Relaxed structures: Pm-3m VTc(110) on P42/mnm GeO2(100)

1 cell of VTc(110) on 1 of GeO2(100), with [001] along [001]; the film is strained by +3.6% and −4.3% in the plane and −0.3% along its normal. The learned potential PET-MAD placed the film on the substrate, for up to three pairs of terminations. DFT then relaxed up to 6 Å on each side of the interface, with the rest of the substrate held and the rest of the film rigid, and the same atoms of each slab alone.

The interface (8 Ge, 16 O, 6 Tc and 6 V atoms), relaxed in r2SCAN+rVV10:
36
Lattice="2.8753 0 0 0 4.3996 0 0 0 43.2" pbc="T T F"
O 2.874 1.603 6.961
Ge 1.437 2.125 7.933
O 0 3.203 8.704
O 1.438 0.923 9.318
Ge 0 0.002 10.132
O 1.438 3.545 10.976
O 0 1.345 11.483
Ge 1.438 2.2 12.335
O 0 3.055 13.19
O 1.438 0.856 13.679
Ge 0 0 14.534
O 1.438 3.544 15.39
O 0 1.344 15.878
Ge 1.438 2.2 16.734
O 0 3.055 17.59
O 1.438 0.856 18.078
Ge 0 0 18.934
O 1.438 3.546 19.787
O 0 1.344 20.274
Ge 1.438 2.204 21.127
O 0 3.059 21.99
O 1.438 0.873 22.485
Ge 0.001 0.029 23.342
O 0.001 2.006 24.688
V 1.438 2.631 25.777
Tc 0.001 0.349 25.875
V 1.438 0.339 27.919
Tc 0.001 2.51 27.938
Tc 0.001 0.302 30.058
V 1.438 2.513 30.053
V 1.439 0.307 32.168
Tc 0.002 2.507 32.168
Tc 0.004 0.305 34.264
V 1.441 2.505 34.282
V 1.445 0.304 36.321
Tc 0.008 2.503 36.279

The strained slab of Pm-3m VTc(110) alone (6 Tc and 6 V atoms), relaxed in r2SCAN+rVV10:
12
Lattice="2.8753 0 0 0 4.3996 0 0 0 24" pbc="T T F"
Tc 2.875 0.375 6.785
V 1.436 2.575 6.765
V 1.435 0.375 8.777
Tc 2.873 2.575 8.805
Tc 2.873 0.376 10.92
V 1.435 2.576 10.923
V 1.435 0.376 13.043
Tc 2.874 2.575 13.043
Tc 0 0.373 15.139
V 1.438 2.574 15.158
V 1.442 0.373 17.197
Tc 0.004 2.572 17.155
